Relaxed structures from a DFT study of these cases:
- the reaction Al* + F* + H2(g) → AlH* + HF(g) at a top Al atom (originally bonded to 2 O and 2 F) on amorphous Al2O3 with 7.2 F per nm²
- the reaction AlH* + 2 F* → Al vacancy + AlHF2(g) at a top Al atom (originally bonded to 2 O and 2 F) on amorphous Al2O3 with 7.2 F per nm²
- the reaction Al* + 3 F* → Al vacancy + AlF3(g) at a top Al atom (originally bonded to 2 O and 2 F) on amorphous Al2O3 with 7.2 F per nm²
- the reaction Al* + 3 F* + H2(g) → Al vacancy + AlHF2(g) + HF(g) at a top Al atom (originally bonded to 2 O and 2 F) on amorphous Al2O3 with 7.2 F per nm²
- gaseous AlHF2
- the reaction Al* + F* + SiH4(g) → AlH* + SiH3F(g) at a top Al atom (originally bonded to 2 O and 2 F) on amorphous Al2O3 with 7.2 F per nm²
- the reaction Al* + 3 F* + SiH4(g) → Al vacancy + AlHF2(g) + SiH3F(g) at a top Al atom (originally bonded to 2 O and 2 F) on amorphous Al2O3 with 7.2 F per nm²
- a top Al atom (originally bonded to 2 O and 2 F) carrying 1 H (the surface has 1 F fewer) on amorphous Al2O3 with 7.2 F per nm²

They can include metastable forms and reference structures, such as a clean host or a free molecule. Learned potentials proposed many of the starting structures, and made any amorphous part.

A slab (Al36F7H7O53), relaxed in r2SCAN+rVV10 with the first 52 atoms held:
103
Lattice="10.3634 0 0 -0.0736 10.699 0 0 0 30" pbc="T T F"
H 0.559 4.656 6
H 9.607 0.713 6.199
H 5.632 10.403 6.731
O 0.467 5.129 6.829
O 9.748 10.666 6.761
H 9.216 6.821 7.071
O 5.081 10.394 7.52
H 5.85 3.325 7.611
H 1.074 0.032 7.696
O 8.667 6.339 7.703
O 9.895 2.857 7.856
O 7.309 9.059 7.923
O 7.394 1.112 8.008
O 5.21 2.731 8.013
O 2.407 3.369 8.13
Al 9.449 4.684 8.081
Al 1.776 5.05 8.104
O 2.843 6.349 8.106
Al 8.641 10.293 8.097
O 1.708 0.529 8.281
Al 1.059 2.227 8.485
Al 5.694 1.061 8.626
O 7.882 4.029 8.639
O 9.609 8.793 8.656
Al 8.473 2.212 8.85
Al 5.698 9.097 8.78
Al 8.071 7.672 8.858
O 3.776 9.044 9.201
Al 3.864 3.176 9.336
O 0.419 4.942 9.326
O 9.387 0.712 9.424
Al 3.141 7.388 9.432
O 4.031 1.361 9.509
O 6.329 7.542 9.528
Al 2.936 10.63 9.5
O 5.972 10.427 9.972
Al 6.879 4.149 10.114
O 0.801 2.328 10.245
O 5.134 4.168 10.174
Al 10.305 8.272 10.16
O 1.593 7.613 10.329
O 9.011 7.104 10.36
O 7.605 2.534 10.503
O 2.728 4.054 10.619
Al 0.226 0.58 10.739
O 4.096 6.629 10.674
Al 0.954 4.024 10.781
O 1.936 10.629 10.955
O 7.274 5.504 11.122
Al 5.875 6.843 11.183
O 9.971 9.604 11.252
Al 4.009 4.947 11.604
Al 5.907 10.123 11.65
Al 8.89 5.891 11.677
O 10.035 4.495 11.903
Al 1.989 7.336 12.037
Al 8.093 1.86 12.082
O 9.794 1.278 12.245
O 6.341 8.455 12.197
O 2.368 5.738 12.418
O 6.953 0.587 12.541
O 5.287 5.871 12.578
O 4.435 10.579 12.577
O 0.321 7.495 12.7
Al 2.588 10.453 12.692
Al 10.047 9.175 12.931
O 2.827 8.539 13.04
O 8.031 3.185 13.235
O 3.718 3.945 13.182
O 2.308 1.517 13.274
O 8.699 5.898 13.497
O 0.946 10.201 13.551
Al 0.537 1.224 13.695
Al 9.629 4.153 13.745
Al 5.53 0.526 13.938
Al 7.03 8.546 13.896
O 8.774 8.58 13.928
Al 2.426 4.947 14.033
O 5.479 2.274 14.107
Al 3.629 2.437 14.096
Al 5.189 5.905 14.29
Al 10.141 6.825 14.319
O 0.674 5.247 14.383
O 0.005 2.66 14.543
Al 6.925 3.13 14.643
Al 2.867 7.923 14.717
O 3.507 6.263 14.798
O 6.489 7.111 14.751
O 6.539 10.061 14.771
F 9.479 0.3 14.971
F 3.989 0.737 14.954
O 6.23 4.709 15.063
Al 7.716 5.784 15.083
F 1.156 7.741 15.17
F 2.713 3.475 15.261
O 8.64 4.272 15.444
O 7.694 1.897 15.744
F 3.697 8.913 15.725
Al 7.916 0.118 15.785
F 9.06 6.772 15.792
Al 9.299 2.729 15.981
H 8.025 10.078 17.148
F 9.99 2.384 17.426

A slab (Al36F7H7O53), relaxed in r2SCAN+rVV10 with the first 52 atoms held:
103
Lattice="10.3634 0 0 -0.0736 10.699 0 0 0 30" pbc="T T F"
H 0.559 4.656 6
H 9.607 0.713 6.199
H 5.632 10.403 6.731
O 0.467 5.129 6.829
O 9.748 10.666 6.761
H 9.216 6.821 7.071
O 5.081 10.394 7.52
H 5.85 3.325 7.611
H 1.074 0.032 7.696
O 8.667 6.339 7.703
O 9.895 2.857 7.856
O 7.309 9.059 7.923
O 7.394 1.112 8.008
O 5.21 2.731 8.013
O 2.407 3.369 8.13
Al 9.449 4.684 8.081
Al 1.776 5.05 8.104
O 2.843 6.349 8.106
Al 8.641 10.293 8.097
O 1.708 0.529 8.281
Al 1.059 2.227 8.485
Al 5.694 1.061 8.626
O 7.882 4.029 8.639
O 9.609 8.793 8.656
Al 8.473 2.212 8.85
Al 5.698 9.097 8.78
Al 8.071 7.672 8.858
O 3.776 9.044 9.201
Al 3.864 3.176 9.336
O 0.419 4.942 9.326
O 9.387 0.712 9.424
Al 3.141 7.388 9.432
O 4.031 1.361 9.509
O 6.329 7.542 9.528
Al 2.936 10.63 9.5
O 5.972 10.427 9.972
Al 6.879 4.149 10.114
O 0.801 2.328 10.245
O 5.134 4.168 10.174
Al 10.305 8.272 10.16
O 1.593 7.613 10.329
O 9.011 7.104 10.36
O 7.605 2.534 10.503
O 2.728 4.054 10.619
Al 0.226 0.58 10.739
O 4.096 6.629 10.674
Al 0.954 4.024 10.781
O 1.936 10.629 10.955
O 7.274 5.504 11.122
Al 5.875 6.843 11.183
O 9.971 9.604 11.252
Al 4.009 4.947 11.604
Al 8.889 5.875 11.675
Al 5.936 10.173 11.753
O 10.039 4.472 11.92
Al 8.135 1.82 12.042
Al 1.954 7.294 12.015
O 9.867 1.353 12.199
O 6.328 8.416 12.206
O 7.248 0.427 12.428
O 2.378 5.714 12.441
O 5.292 5.858 12.553
Al 2.598 10.453 12.646
O 0.309 7.493 12.704
O 4.423 10.515 12.811
Al 10.045 9.196 12.939
O 2.361 1.616 13.035
O 2.751 8.545 12.968
O 7.993 3.118 13.244
O 3.835 4 13.271
Al 0.677 1.358 13.514
O 8.697 5.851 13.499
O 0.902 10.302 13.6
Al 9.607 4.122 13.777
Al 7.054 8.462 13.884
O 8.822 8.551 13.978
Al 3.599 2.431 14.056
Al 2.424 4.964 14.067
O 5.323 1.931 14.278
Al 5.203 5.76 14.252
Al 10.104 6.834 14.323
O 0.67 5.248 14.389
Al 6.795 2.874 14.544
Al 4.971 0.127 14.617
O 10.34 2.54 14.557
Al 2.92 7.926 14.61
O 6.508 6.98 14.74
O 6.446 9.89 14.739
O 3.548 6.286 14.809
O 6.249 4.527 14.991
F 3.376 0.824 15.098
Al 7.719 5.655 15.079
F 2.605 3.468 15.196
F 1.245 7.764 15.16
F 3.917 9.122 15.3
O 8.725 4.23 15.484
O 7.728 1.759 15.668
F 9.05 6.72 15.797
Al 9.26 2.644 15.984
Al 7.185 0.12 16.131
F 5.489 0.446 16.474
H 8.035 10.071 17.148
F 9.926 2.261 17.433

A slab (Al36F7H7O53), relaxed in r2SCAN+rVV10 with the first 52 atoms held:
103
Lattice="10.3634 0 0 -0.0736 10.699 0 0 0 30" pbc="T T F"
H 0.559 4.656 6
H 9.607 0.713 6.199
H 5.632 10.403 6.731
O 0.467 5.129 6.829
O 9.748 10.666 6.761
H 9.216 6.821 7.071
O 5.081 10.394 7.52
H 5.85 3.325 7.611
H 1.074 0.032 7.696
O 8.667 6.339 7.703
O 9.895 2.857 7.856
O 7.309 9.059 7.923
O 7.394 1.112 8.008
O 5.21 2.731 8.013
O 2.407 3.369 8.13
Al 9.449 4.684 8.081
Al 1.776 5.05 8.104
O 2.843 6.349 8.106
Al 8.641 10.293 8.097
O 1.708 0.529 8.281
Al 1.059 2.227 8.485
Al 5.694 1.061 8.626
O 7.882 4.029 8.639
O 9.609 8.793 8.656
Al 8.473 2.212 8.85
Al 5.698 9.097 8.78
Al 8.071 7.672 8.858
O 3.776 9.044 9.201
Al 3.864 3.176 9.336
O 0.419 4.942 9.326
O 9.387 0.712 9.424
Al 3.141 7.388 9.432
O 4.031 1.361 9.509
O 6.329 7.542 9.528
Al 2.936 10.63 9.5
O 5.972 10.427 9.972
Al 6.879 4.149 10.114
O 0.801 2.328 10.245
O 5.134 4.168 10.174
Al 10.305 8.272 10.16
O 1.593 7.613 10.329
O 9.011 7.104 10.36
O 7.605 2.534 10.503
O 2.728 4.054 10.619
Al 0.226 0.58 10.739
O 4.096 6.629 10.674
Al 0.954 4.024 10.781
O 1.936 10.629 10.955
O 7.274 5.504 11.122
Al 5.875 6.843 11.183
O 9.971 9.604 11.252
Al 4.009 4.947 11.604
Al 5.921 10.096 11.644
Al 8.887 5.886 11.682
O 10.033 4.48 11.909
Al 1.978 7.348 12.046
Al 8.065 1.849 12.081
O 9.784 1.306 12.212
O 6.346 8.443 12.215
O 2.361 5.749 12.422
O 4.424 10.564 12.516
O 6.946 0.565 12.553
O 5.286 5.874 12.575
O 0.314 7.512 12.724
Al 2.599 10.46 12.688
Al 10.037 9.198 12.947
O 2.341 1.59 13.114
O 2.776 8.572 13.069
O 8.01 3.179 13.224
O 3.742 3.967 13.188
Al 0.638 1.343 13.53
O 8.707 5.886 13.504
O 0.883 10.299 13.602
Al 9.6 4.12 13.759
Al 5.476 0.494 13.911
O 8.76 8.652 13.941
Al 2.433 4.95 14.031
Al 7.021 8.58 13.954
O 5.457 2.234 14.139
Al 3.633 2.445 14.067
Al 5.201 5.896 14.287
Al 10.155 6.79 14.327
O 0.67 5.195 14.378
O 10.319 2.547 14.556
Al 6.923 3.085 14.649
Al 2.865 7.923 14.744
F 3.849 0.703 14.819
O 3.513 6.264 14.793
O 6.507 7.091 14.758
O 6.362 10.017 14.81
O 6.234 4.681 15.049
Al 7.717 5.756 15.088
F 2.672 3.443 15.219
F 1.155 7.703 15.181
O 8.636 4.217 15.442
O 7.732 1.798 15.664
F 9.072 6.738 15.788
F 3.664 8.915 15.765
Al 9.264 2.652 16.004
Al 7.171 0.171 16.28
H 8.323 10.037 16.814
F 5.848 0.57 17.197
F 9.966 2.388 17.456
